Relaxed surfaces of CrFe2V3O12 (P-1)

Miller indices refer to the conventional cell with roughly a = 6.7 Å, b = 8.0 Å, c = 9.2 Å, alpha = 96.7°, beta = 106.6°, gamma = 101.6°. A slab's termination, or an adsorbate's site, needn't be the most stable one. Unless it was free, the lattice is the bulk crystal's, which may come from another functional.

A (01-1) slab with H2O added as an adsorbate (Cr8Fe16H2O97V24), relaxed in r2SCAN+U with the first 42 atoms held:
147
Lattice="6.6964 0 0 1.7823 21.4736 0 0 0 26.1201" pbc="T T F"
O 7.094 4.992 6.06
O 4.638 15.729 6.055
O 3.379 9.399 6.228
O 7.613 20.134 6.228
O 4.179 1.012 6.283
O 2.319 3.031 6.307
O 3.377 5.667 6.271
O 1.723 11.747 6.282
O 6.56 13.768 6.307
O 7.618 16.404 6.272
O 0.372 1.115 6.622
Fe 5.338 5.368 6.605
O 4.612 11.857 6.623
Fe 2.884 16.105 6.604
O 5.372 7.281 6.739
V 6.191 15.326 6.749
O 2.918 18.017 6.74
Cr 2.315 1.118 6.802
V 1.951 4.589 6.751
Fe 3.329 7.672 6.843
Cr 6.555 11.856 6.803
Fe 7.57 18.407 6.844
V 5.605 0.266 6.905
V 3.15 11.004 6.905
O 1.402 7.598 6.99
O 5.644 18.328 6.995
O 6.524 9.906 7.072
O 4.073 20.641 7.071
V 6.656 8.296 7.506
V 4.202 19.031 7.507
O 5.211 4.265 8.07
O 2.76 14.999 8.068
O 1.826 4.632 8.428
O 6.064 15.37 8.426
O 5.319 0.11 8.555
O 2.472 1.563 8.613
O 2.862 10.848 8.554
O 6.715 12.301 8.614
O 3.635 7.642 8.722
O 7.878 18.382 8.723
O 6.56 8.107 9.206
O 4.102 18.846 9.207
V 5.291 4.005 9.766
V 2.832 14.743 9.764
O 5.542 2.394 10.121
O 3.076 13.133 10.121
V 2.087 1.312 10.22
V 6.327 12.045 10.22
O 0.737 0.333 10.349
V 3.279 7.724 10.345
O 4.974 11.072 10.342
V 7.517 18.465 10.344
Cr 5.484 0.453 10.411
O 3.849 4.558 10.417
Fe 1.926 4.678 10.386
O 6.593 5.054 10.403
Cr 3.022 11.188 10.413
O 1.39 15.307 10.407
Fe 6.164 15.417 10.38
O 4.135 15.796 10.399
O 1.883 6.674 10.606
O 6.121 17.42 10.602
Fe 6.595 6.984 10.71
O 2.875 9.27 10.743
Fe 4.135 17.72 10.709
O 7.114 20.011 10.746
O 3.532 0.574 10.969
O 1.763 2.848 11.002
O 1.071 11.305 10.969
O 6 13.589 10.995
O 4.718 7.171 11.217
O 2.258 17.914 11.224
O 5.647 0.606 12.409
O 3.187 11.34 12.404
O 1.904 4.936 12.628
O 6.138 15.687 12.611
O 6.835 7.214 12.656
O 4.372 17.953 12.659
Fe 3.771 0.802 12.916
O 5.034 9.245 12.868
Fe 1.31 11.54 12.926
O 2.575 19.987 12.89
O 1.785 1.106 13.021
O 6.015 11.839 13.015
O 3.771 2.727 13.222
Fe 1.743 3.113 13.239
O 6.516 3.217 13.211
Cr 4.884 7.335 13.213
O 1.301 13.473 13.176
Fe 5.966 13.841 13.197
O 4.042 13.972 13.159
Cr 2.419 18.064 13.211
V 0.39 0.06 13.284
O 2.934 7.454 13.269
V 4.624 10.787 13.282
O 7.167 18.195 13.278
V 1.584 6.48 13.405
V 5.818 17.214 13.4
O 4.829 5.387 13.503
O 2.353 16.132 13.507
V 2.604 14.509 13.832
V 5.075 3.778 13.859
O 5.588 21.157 14.431
O 1.366 10.466 14.456
O 0.034 0.144 14.91
O 4.263 10.855 14.902
O 1.203 6.242 15.014
O 5.435 16.963 15.012
O 5.049 7.677 15.065
O 6.061 13.935 15.137
O 2.581 18.405 15.082
O 1.843 3.156 15.198
O 2.684 14.207 15.512
O 5.152 3.519 15.556
V 5.493 20.964 16.129
V 1.28 10.266 16.161
O 2.268 0.185 16.649
O 1.438 8.644 16.567
O 5.624 19.35 16.563
V 4.767 7.526 16.719
O 6.503 10.894 16.657
V 2.301 18.263 16.726
Fe 0.342 0.129 16.782
Cr 1.374 6.698 16.823
Fe 4.562 10.855 16.783
V 5.922 13.94 16.815
Cr 5.602 17.396 16.819
O 4.995 0.503 16.896
V 1.717 3.209 16.875
O 2.539 11.304 16.943
Fe 5.024 2.423 17.023
O 3.314 6.656 17.005
O 7.551 17.382 17.034
Fe 2.588 13.269 17.11
O 1.351 4.765 17.312
O 6.206 6.806 17.343
O 4.572 12.836 17.299
O 5.546 15.507 17.327
O 0.29 2.121 17.354
O 4.513 9.122 17.394
O 3.717 17.471 17.361
O 2.08 19.858 17.398
O 7.42 13.494 17.509
O 3.271 2.799 17.569
H 3.463 15.616 18.017
O 2.837 14.933 18.343
H 1.976 15.377 18.361

A (01-1) slab with H2O added as an adsorbate (Cr8Fe16H2O97V24), relaxed in r2SCAN+U with the first 42 atoms held:
147
Lattice="6.6964 0 0 1.7823 21.4736 0 0 0 26.1201" pbc="T T F"
O 7.094 4.992 6.06
O 4.638 15.729 6.055
O 3.379 9.399 6.228
O 7.613 20.134 6.228
O 4.179 1.012 6.283
O 2.319 3.031 6.307
O 3.377 5.667 6.271
O 1.723 11.747 6.282
O 6.56 13.768 6.307
O 7.618 16.404 6.272
O 0.372 1.115 6.622
Fe 5.338 5.368 6.605
O 4.612 11.857 6.623
Fe 2.884 16.105 6.604
O 5.372 7.281 6.739
V 6.191 15.326 6.749
O 2.918 18.017 6.74
Cr 2.315 1.118 6.802
V 1.951 4.589 6.751
Fe 3.329 7.672 6.843
Cr 6.555 11.856 6.803
Fe 7.57 18.407 6.844
V 5.605 0.266 6.905
V 3.15 11.004 6.905
O 1.402 7.598 6.99
O 5.644 18.328 6.995
O 6.524 9.906 7.072
O 4.073 20.641 7.071
V 6.656 8.296 7.506
V 4.202 19.031 7.507
O 5.211 4.265 8.07
O 2.76 14.999 8.068
O 1.826 4.632 8.428
O 6.064 15.37 8.426
O 5.319 0.11 8.555
O 2.472 1.563 8.613
O 2.862 10.848 8.554
O 6.715 12.301 8.614
O 3.635 7.642 8.722
O 7.878 18.382 8.723
O 6.56 8.107 9.206
O 4.102 18.846 9.207
V 5.29 4.005 9.766
V 2.833 14.743 9.764
O 5.541 2.394 10.122
O 3.077 13.133 10.121
V 2.086 1.312 10.22
V 6.328 12.045 10.22
O 0.736 0.334 10.35
V 3.279 7.724 10.344
O 4.974 11.072 10.343
V 7.516 18.465 10.343
Cr 5.483 0.453 10.411
O 3.848 4.558 10.417
Fe 1.926 4.678 10.386
O 6.593 5.054 10.403
Cr 3.023 11.188 10.413
O 1.391 15.307 10.407
Fe 6.165 15.415 10.379
O 4.136 15.796 10.398
O 1.883 6.674 10.606
O 6.121 17.42 10.603
Fe 6.594 6.984 10.71
O 2.876 9.27 10.743
Fe 4.135 17.719 10.708
O 7.113 20.011 10.745
O 3.531 0.575 10.97
O 1.763 2.848 11.002
O 1.072 11.305 10.968
O 6.001 13.589 10.994
O 4.718 7.17 11.217
O 2.259 17.916 11.222
O 5.645 0.605 12.41
O 3.188 11.34 12.404
O 1.903 4.937 12.63
O 6.139 15.686 12.61
O 6.835 7.214 12.656
O 4.373 17.954 12.657
Fe 3.768 0.8 12.917
O 5.034 9.245 12.868
Fe 1.312 11.539 12.927
O 2.574 19.988 12.891
O 1.783 1.105 13.023
O 6.016 11.839 13.012
O 3.769 2.726 13.222
Fe 1.741 3.113 13.238
O 6.514 3.217 13.21
Cr 4.884 7.335 13.213
O 1.304 13.472 13.179
Fe 5.969 13.84 13.201
O 4.046 13.97 13.161
Cr 2.42 18.064 13.207
V 0.388 0.06 13.285
O 2.934 7.454 13.268
V 4.625 10.788 13.281
O 7.168 18.194 13.277
V 1.583 6.481 13.406
V 5.819 17.213 13.397
O 4.827 5.386 13.505
O 2.355 16.132 13.492
V 2.607 14.512 13.827
V 5.073 3.777 13.858
O 5.584 21.154 14.434
O 1.366 10.47 14.458
O 0.03 0.143 14.911
O 4.266 10.858 14.901
O 1.204 6.248 15.016
O 5.432 16.961 15.008
O 5.048 7.677 15.065
O 6.067 13.93 15.14
O 2.581 18.4 15.08
O 1.84 3.157 15.197
O 2.689 14.228 15.51
O 5.149 3.515 15.555
V 5.486 20.96 16.131
V 1.281 10.275 16.165
O 2.263 0.187 16.649
O 1.441 8.652 16.573
O 5.604 19.345 16.567
V 4.767 7.532 16.719
O 6.503 10.902 16.66
V 2.296 18.256 16.722
Fe 0.338 0.128 16.782
Cr 1.375 6.704 16.824
Fe 4.561 10.863 16.782
V 5.931 13.938 16.819
Cr 5.592 17.388 16.816
O 4.991 0.496 16.899
V 1.713 3.21 16.873
O 2.54 11.318 16.937
Fe 5.02 2.418 17.021
O 3.314 6.661 17.008
O 7.543 17.39 17.024
Fe 2.6 13.29 17.107
O 1.35 4.767 17.309
O 6.207 6.813 17.344
O 4.571 12.844 17.304
O 5.568 15.506 17.326
O 0.286 2.12 17.352
O 4.513 9.128 17.391
O 3.706 17.44 17.359
O 2.087 19.853 17.396
O 7.428 13.492 17.515
O 3.267 2.798 17.566
H 3.342 15.73 17.963
O 2.819 14.974 18.325
H 1.92 15.321 18.415

A (01-1) slab with NH3 added as an adsorbate (Cr8Fe16H3NO96V24), relaxed in r2SCAN+U with the first 42 atoms held:
148
Lattice="6.6964 0 0 1.7823 21.4736 0 0 0 26.1201" pbc="T T F"
O 7.094 4.992 6.06
O 4.638 15.729 6.055
O 3.379 9.399 6.228
O 7.613 20.134 6.228
O 4.179 1.012 6.283
O 2.319 3.031 6.307
O 3.377 5.667 6.271
O 1.723 11.747 6.282
O 6.56 13.768 6.307
O 7.618 16.404 6.272
O 0.372 1.115 6.622
Fe 5.338 5.368 6.605
O 4.612 11.857 6.623
Fe 2.884 16.105 6.604
O 5.372 7.281 6.739
V 6.191 15.326 6.749
O 2.918 18.017 6.74
Cr 2.315 1.118 6.802
V 1.951 4.589 6.751
Fe 3.329 7.672 6.843
Cr 6.555 11.856 6.803
Fe 7.57 18.407 6.844
V 5.605 0.266 6.905
V 3.15 11.004 6.905
O 1.402 7.598 6.99
O 5.644 18.328 6.995
O 6.524 9.906 7.072
O 4.073 20.641 7.071
V 6.656 8.296 7.506
V 4.202 19.031 7.507
O 5.211 4.265 8.07
O 2.76 14.999 8.068
O 1.826 4.632 8.428
O 6.064 15.37 8.426
O 5.319 0.11 8.555
O 2.472 1.563 8.613
O 2.862 10.848 8.554
O 6.715 12.301 8.614
O 3.635 7.642 8.722
O 7.878 18.382 8.723
O 6.56 8.107 9.206
O 4.102 18.846 9.207
V 5.289 4.006 9.766
V 2.838 14.74 9.764
O 5.535 2.395 10.121
O 3.091 13.13 10.121
V 2.082 1.312 10.218
V 6.329 12.048 10.221
O 0.732 0.337 10.343
V 3.278 7.726 10.344
O 4.98 11.067 10.348
V 7.518 18.461 10.344
Cr 5.479 0.449 10.409
O 3.848 4.563 10.416
Fe 1.925 4.679 10.383
O 6.592 5.056 10.402
Cr 3.03 11.19 10.41
O 1.394 15.291 10.412
Fe 6.168 15.414 10.39
O 4.138 15.79 10.404
O 1.882 6.678 10.61
O 6.125 17.411 10.6
Fe 6.592 6.984 10.709
O 2.876 9.272 10.746
Fe 4.14 17.72 10.713
O 7.114 20.008 10.747
O 3.526 0.57 10.962
O 1.76 2.851 11.001
O 1.08 11.312 10.969
O 6.004 13.583 11.001
O 4.716 7.176 11.222
O 2.257 17.899 11.214
O 5.64 0.614 12.404
O 3.196 11.347 12.406
O 1.904 4.935 12.621
O 6.148 15.668 12.623
O 6.83 7.21 12.659
O 4.381 17.953 12.651
O 2.571 19.993 12.836
Fe 3.761 0.803 12.903
O 5.036 9.25 12.882
Fe 1.319 11.543 12.913
O 1.774 1.109 13.014
O 6.03 11.846 13.023
O 3.764 2.731 13.215
Fe 1.734 3.106 13.227
O 6.508 3.228 13.202
Cr 4.879 7.333 13.213
O 1.321 13.47 13.227
Fe 5.989 13.854 13.243
O 4.064 13.958 13.219
Cr 2.436 18.077 13.206
V 0.383 0.053 13.27
O 2.928 7.451 13.282
V 4.635 10.798 13.279
O 7.183 18.179 13.304
V 1.579 6.471 13.402
V 5.82 17.208 13.423
O 4.817 5.39 13.504
O 2.385 16.134 13.528
V 5.067 3.779 13.852
V 2.625 14.52 13.867
O 1.353 10.409 14.415
O 5.565 21.155 14.406
O 0.026 0.101 14.897
O 4.276 10.877 14.902
O 1.19 6.207 15.008
O 5.429 16.946 15.01
O 2.688 18.489 15.033
O 5.043 7.667 15.072
O 1.831 3.134 15.192
O 6.092 13.876 15.211
O 5.146 3.515 15.549
O 2.701 14.246 15.563
V 1.255 10.209 16.113
V 5.476 20.953 16.104
O 1.383 8.598 16.544
O 5.639 19.352 16.533
O 6.512 10.911 16.635
O 2.246 0.148 16.654
V 4.758 7.503 16.721
V 2.328 18.249 16.661
Fe 0.32 0.073 16.773
Cr 1.352 6.647 16.816
Fe 4.586 10.831 16.777
O 7.602 17.338 16.845
O 4.979 0.487 16.882
V 1.707 3.173 16.867
O 2.542 11.216 16.886
V 5.969 13.908 16.885
Cr 5.629 17.401 16.904
Fe 5.02 2.402 17.004
O 3.294 6.651 17.004
Fe 2.577 13.128 17.011
O 0.28 2.092 17.348
O 1.344 4.732 17.315
O 6.185 6.757 17.342
O 3.705 17.485 17.329
O 4.536 9.107 17.404
O 4.537 12.832 17.364
O 5.609 15.459 17.356
O 2.024 19.824 17.433
O 3.264 2.767 17.559
O 7.524 13.505 17.585
N 5.93 17.901 18.904
H 6.638 18.628 18.931
H 5.065 18.242 19.307
H 6.258 17.098 19.426

A (01-1) slab with NH3 added as an adsorbate (Cr8Fe16H3NO96V24), relaxed in r2SCAN+U with the first 42 atoms held:
148
Lattice="6.6964 0 0 1.7823 21.4736 0 0 0 26.1201" pbc="T T F"
O 7.094 4.992 6.06
O 4.638 15.729 6.055
O 3.379 9.399 6.228
O 7.613 20.134 6.228
O 4.179 1.012 6.283
O 2.319 3.031 6.307
O 3.377 5.667 6.271
O 1.723 11.747 6.282
O 6.56 13.768 6.307
O 7.618 16.404 6.272
O 0.372 1.115 6.622
Fe 5.338 5.368 6.605
O 4.612 11.857 6.623
Fe 2.884 16.105 6.604
O 5.372 7.281 6.739
V 6.191 15.326 6.749
O 2.918 18.017 6.74
Cr 2.315 1.118 6.802
V 1.951 4.589 6.751
Fe 3.329 7.672 6.843
Cr 6.555 11.856 6.803
Fe 7.57 18.407 6.844
V 5.605 0.266 6.905
V 3.15 11.004 6.905
O 1.402 7.598 6.99
O 5.644 18.328 6.995
O 6.524 9.906 7.072
O 4.073 20.641 7.071
V 6.656 8.296 7.506
V 4.202 19.031 7.507
O 5.211 4.265 8.07
O 2.76 14.999 8.068
O 1.826 4.632 8.428
O 6.064 15.37 8.426
O 5.319 0.11 8.555
O 2.472 1.563 8.613
O 2.862 10.848 8.554
O 6.715 12.301 8.614
O 3.635 7.642 8.722
O 7.878 18.382 8.723
O 6.56 8.107 9.206
O 4.102 18.846 9.207
V 5.299 4.007 9.766
V 2.829 14.741 9.764
O 5.552 2.395 10.117
O 3.07 13.13 10.125
V 2.091 1.309 10.22
V 6.315 12.049 10.218
O 0.743 0.328 10.344
V 3.287 7.723 10.346
O 4.963 11.076 10.345
V 7.514 18.463 10.343
Cr 5.489 0.453 10.407
O 3.858 4.557 10.42
Fe 1.935 4.676 10.389
O 6.602 5.056 10.405
Cr 3.013 11.186 10.415
O 1.388 15.302 10.41
Fe 6.162 15.416 10.379
O 4.132 15.792 10.401
O 1.896 6.671 10.604
O 6.117 17.416 10.605
Fe 6.614 6.986 10.719
O 2.874 9.267 10.745
Fe 4.13 17.719 10.708
O 7.115 20.01 10.745
O 3.541 0.573 10.959
O 1.769 2.847 11.001
O 1.057 11.303 10.965
O 5.991 13.59 10.997
O 4.729 7.168 11.218
O 2.253 17.908 11.219
O 5.655 0.613 12.399
O 3.16 11.34 12.409
O 1.91 4.934 12.636
O 6.133 15.674 12.618
O 6.846 7.211 12.664
O 4.367 17.946 12.656
Fe 3.779 0.804 12.905
O 5.029 9.248 12.862
Fe 1.285 11.537 12.913
O 2.577 19.984 12.868
O 1.795 1.104 12.999
O 5.998 11.855 13.014
O 3.783 2.731 13.215
Fe 1.752 3.111 13.229
O 6.522 3.217 13.216
Cr 4.903 7.339 13.195
O 1.29 13.473 13.209
Fe 5.954 13.843 13.216
O 4.032 13.965 13.209
Cr 2.416 18.071 13.209
V 0.4 0.059 13.267
O 2.959 7.439 13.307
V 4.608 10.79 13.28
O 7.162 18.191 13.276
V 1.593 6.47 13.444
V 5.813 17.21 13.4
O 4.849 5.397 13.523
O 2.345 16.13 13.506
V 5.083 3.779 13.861
V 2.587 14.517 13.852
O 1.283 10.438 14.434
O 5.589 21.142 14.403
O 0.042 0.137 14.89
O 4.252 10.855 14.896
O 1.243 6.212 15.038
O 5.424 16.953 15.007
O 5.182 7.723 15.051
O 2.583 18.415 15.067
O 1.865 3.069 15.189
O 6.048 13.894 15.188
O 5.158 3.514 15.559
O 2.643 14.247 15.551
V 1.253 10.147 16.122
V 5.49 20.956 16.101
O 1.618 8.548 16.496
O 5.615 19.347 16.54
O 2.27 0.19 16.623
V 4.855 7.414 16.653
O 6.461 10.594 16.748
V 2.297 18.248 16.715
Fe 0.344 0.091 16.766
Fe 4.55 10.905 16.801
Cr 5.586 17.406 16.813
O 4.998 0.481 16.868
V 1.735 3.123 16.863
O 3.49 6.464 16.859
O 2.469 11.217 16.911
V 5.912 13.95 16.86
Fe 5.036 2.391 17.006
Cr 1.497 6.627 16.989
Fe 2.51 13.13 16.999
O 7.528 17.399 16.997
O 1.369 4.68 17.282
O 6.259 6.785 17.343
O 4.488 12.879 17.333
O 5.579 15.507 17.326
O 3.722 17.504 17.338
O 0.289 2.076 17.359
O 2.077 19.847 17.406
O 4.287 9.022 17.514
O 3.289 2.753 17.58
O 7.447 13.478 17.552
H 3.339 8.879 17.694
N 1.777 6.982 18.833
H 2.591 6.652 19.336
H 1.022 7.246 19.453

A (01-1) slab with NH3 added as an adsorbate (Cr8Fe16H3NO96V24), relaxed in r2SCAN+U with the first 42 atoms held:
148
Lattice="6.6964 0 0 1.7823 21.4736 0 0 0 26.1201" pbc="T T F"
O 7.094 4.992 6.06
O 4.638 15.729 6.055
O 3.379 9.399 6.228
O 7.613 20.134 6.228
O 4.179 1.012 6.283
O 2.319 3.031 6.307
O 3.377 5.667 6.271
O 1.723 11.747 6.282
O 6.56 13.768 6.307
O 7.618 16.404 6.272
O 0.372 1.115 6.622
Fe 5.338 5.368 6.605
O 4.612 11.857 6.623
Fe 2.884 16.105 6.604
O 5.372 7.281 6.739
V 6.191 15.326 6.749
O 2.918 18.017 6.74
Cr 2.315 1.118 6.802
V 1.951 4.589 6.751
Fe 3.329 7.672 6.843
Cr 6.555 11.856 6.803
Fe 7.57 18.407 6.844
V 5.605 0.266 6.905
V 3.15 11.004 6.905
O 1.402 7.598 6.99
O 5.644 18.328 6.995
O 6.524 9.906 7.072
O 4.073 20.641 7.071
V 6.656 8.296 7.506
V 4.202 19.031 7.507
O 5.211 4.265 8.07
O 2.76 14.999 8.068
O 1.826 4.632 8.428
O 6.064 15.37 8.426
O 5.319 0.11 8.555
O 2.472 1.563 8.613
O 2.862 10.848 8.554
O 6.715 12.301 8.614
O 3.635 7.642 8.722
O 7.878 18.382 8.723
O 6.56 8.107 9.206
O 4.102 18.846 9.207
V 5.29 4.004 9.765
V 2.832 14.735 9.764
O 5.539 2.393 10.12
O 3.081 13.126 10.129
V 2.086 1.306 10.218
V 6.325 12.039 10.221
O 0.736 0.328 10.342
V 3.277 7.727 10.343
O 4.974 11.065 10.34
V 7.514 18.461 10.342
Cr 5.483 0.449 10.407
O 3.849 4.562 10.415
Fe 1.927 4.672 10.385
O 6.593 5.054 10.401
Cr 3.026 11.184 10.428
O 1.389 15.291 10.41
Fe 6.163 15.409 10.384
O 4.133 15.787 10.4
O 1.887 6.672 10.61
O 6.119 17.41 10.597
Fe 6.598 6.981 10.705
Fe 4.135 17.715 10.703
O 7.11 20.007 10.743
O 2.869 9.27 10.75
O 3.532 0.564 10.957
O 1.765 2.843 10.999
O 1.071 11.303 10.979
O 5.994 13.578 11.001
O 4.722 7.192 11.212
O 2.258 17.909 11.211
O 5.647 0.605 12.396
O 3.183 11.318 12.451
O 1.899 4.921 12.614
O 6.836 7.212 12.649
O 6.132 15.675 12.611
O 4.373 17.954 12.647
Fe 3.771 0.786 12.901
Fe 1.3 11.522 12.932
O 2.576 19.985 12.864
O 1.789 1.098 13.007
O 5.006 9.242 12.973
O 6.007 11.828 13.041
O 3.776 2.711 13.216
Fe 1.75 3.095 13.232
O 6.525 3.187 13.216
Cr 4.885 7.312 13.2
O 1.296 13.459 13.176
Fe 5.963 13.834 13.203
O 4.041 13.955 13.187
Cr 2.422 18.07 13.199
V 0.39 0.055 13.267
O 2.933 7.424 13.289
O 7.169 18.192 13.259
O 4.837 5.358 13.436
V 1.576 6.457 13.398
V 4.61 10.792 13.38
V 5.818 17.215 13.391
O 2.355 16.131 13.464
V 5.08 3.762 13.842
V 2.591 14.516 13.812
O 5.587 21.137 14.403
O 1.339 10.446 14.485
O 0.029 0.132 14.888
O 1.179 6.188 15
O 4.302 10.914 15.008
O 5.434 16.981 15.001
O 5.09 7.535 15.052
O 2.592 18.415 15.057
O 1.857 3.131 15.195
O 6.082 13.945 15.156
O 5.146 3.543 15.548
O 2.63 14.265 15.506
V 5.485 20.98 16.105
V 1.262 10.194 16.176
O 2.264 0.221 16.611
O 1.415 8.573 16.577
O 5.613 19.378 16.56
V 4.761 7.386 16.69
O 6.512 10.839 16.739
V 2.31 18.268 16.709
Fe 0.338 0.117 16.764
Cr 1.357 6.61 16.811
V 5.943 13.984 16.829
Cr 5.599 17.43 16.809
O 4.991 0.515 16.864
V 1.726 3.163 16.87
Fe 5.031 2.427 17.004
O 3.296 6.533 16.974
Fe 4.575 10.798 16.968
O 2.531 11.218 16.975
Fe 2.542 13.148 16.96
O 7.539 17.43 16.999
O 1.334 4.711 17.32
O 4.474 8.974 17.317
O 4.495 12.982 17.297
O 5.62 15.543 17.312
O 3.733 17.522 17.337
O 0.288 2.103 17.351
O 6.203 6.713 17.374
O 2.089 19.872 17.395
O 7.48 13.507 17.54
O 3.282 2.786 17.577
N 4.792 10.906 19.148
H 5.535 10.254 19.372
H 5.034 11.825 19.499
H 3.952 10.579 19.61

A (01-1) slab with NH3 added as an adsorbate (Cr8Fe16H3NO96V24), relaxed in r2SCAN+U with the first 42 atoms held:
148
Lattice="6.6964 0 0 1.7823 21.4736 0 0 0 26.1201" pbc="T T F"
O 7.094 4.992 6.06
O 4.638 15.729 6.055
O 3.379 9.399 6.228
O 7.613 20.134 6.228
O 4.179 1.012 6.283
O 2.319 3.031 6.307
O 3.377 5.667 6.271
O 1.723 11.747 6.282
O 6.56 13.768 6.307
O 7.618 16.404 6.272
O 0.372 1.115 6.622
Fe 5.338 5.368 6.605
O 4.612 11.857 6.623
Fe 2.884 16.105 6.604
O 5.372 7.281 6.739
V 6.191 15.326 6.749
O 2.918 18.017 6.74
Cr 2.315 1.118 6.802
V 1.951 4.589 6.751
Fe 3.329 7.672 6.843
Cr 6.555 11.856 6.803
Fe 7.57 18.407 6.844
V 5.605 0.266 6.905
V 3.15 11.004 6.905
O 1.402 7.598 6.99
O 5.644 18.328 6.995
O 6.524 9.906 7.072
O 4.073 20.641 7.071
V 6.656 8.296 7.506
V 4.202 19.031 7.507
O 5.211 4.265 8.07
O 2.76 14.999 8.068
O 1.826 4.632 8.428
O 6.064 15.37 8.426
O 5.319 0.11 8.555
O 2.472 1.563 8.613
O 2.862 10.848 8.554
O 6.715 12.301 8.614
O 3.635 7.642 8.722
O 7.878 18.382 8.723
O 6.56 8.107 9.206
O 4.102 18.846 9.207
V 5.288 4.005 9.766
V 2.835 14.742 9.764
O 5.538 2.395 10.12
O 3.084 13.131 10.122
V 2.09 1.307 10.221
V 6.326 12.049 10.22
O 0.739 0.333 10.344
V 3.275 7.728 10.343
O 4.976 11.071 10.347
V 7.52 18.461 10.345
Cr 5.482 0.451 10.413
O 3.847 4.565 10.413
Fe 1.925 4.679 10.382
O 6.591 5.059 10.399
Cr 3.026 11.19 10.41
O 1.392 15.296 10.411
Fe 6.166 15.415 10.383
O 4.136 15.791 10.402
O 1.879 6.683 10.603
O 6.124 17.412 10.604
Fe 6.589 6.983 10.708
O 2.874 9.274 10.744
Fe 4.138 17.721 10.71
O 7.117 20.007 10.745
O 3.533 0.573 10.97
O 1.761 2.851 10.998
O 1.074 11.31 10.969
O 6.003 13.586 11.002
O 4.713 7.176 11.222
O 2.262 17.906 11.218
O 5.651 0.605 12.403
O 3.188 11.343 12.407
O 1.896 4.948 12.606
O 6.146 15.672 12.625
O 6.826 7.216 12.657
O 4.379 17.947 12.657
Fe 3.776 0.806 12.93
O 5.028 9.25 12.886
Fe 1.311 11.535 12.915
O 2.581 19.979 12.865
O 1.783 1.101 13.014
O 6.022 11.841 13.02
O 3.768 2.735 13.2
Fe 1.73 3.103 13.195
O 6.501 3.232 13.189
Cr 4.873 7.327 13.209
O 1.313 13.462 13.22
Fe 5.981 13.848 13.236
O 4.058 13.955 13.21
Cr 2.429 18.07 13.212
V 0.392 0.049 13.278
O 2.924 7.454 13.281
V 4.626 10.796 13.282
O 7.175 18.19 13.269
V 1.574 6.473 13.398
V 5.826 17.214 13.404
O 4.812 5.395 13.502
O 2.37 16.122 13.504
V 5.065 3.78 13.856
V 2.616 14.513 13.857
O 1.343 10.412 14.427
O 5.618 21.203 14.456
O 0.031 0.114 14.898
O 4.267 10.878 14.906
O 1.183 6.216 15.007
O 5.448 16.972 15.013
O 1.833 3.208 15.129
O 5.034 7.671 15.078
O 2.595 18.412 15.066
O 6.08 13.887 15.196
O 5.146 3.519 15.547
O 2.691 14.252 15.554
V 1.243 10.219 16.125
V 5.537 20.994 16.161
O 1.359 8.606 16.561
O 6.499 10.922 16.643
O 5.704 19.371 16.562
O 2.276 0.13 16.661
V 4.743 7.523 16.721
V 2.318 18.259 16.72
Fe 0.333 0.111 16.776
V 1.693 3.2 16.805
Cr 1.341 6.646 16.814
Fe 4.574 10.86 16.779
Cr 5.625 17.428 16.82
O 5.007 0.562 16.947
O 2.53 11.23 16.894
V 5.952 13.938 16.872
O 3.29 6.661 17.016
Fe 2.561 13.15 17.017
O 7.565 17.381 17.009
Fe 5.05 2.533 17.117
O 0.357 2.081 17.293
O 1.325 4.761 17.343
O 5.591 15.495 17.311
O 3.761 17.545 17.342
O 6.155 6.726 17.359
O 4.531 9.12 17.403
O 4.522 12.853 17.352
O 2.06 19.852 17.399
O 3.175 2.726 17.503
O 7.506 13.527 17.568
H 5.687 4.928 18.049
N 5.364 4.079 18.534
H 4.478 4.301 18.975
H 6.051 3.877 19.251
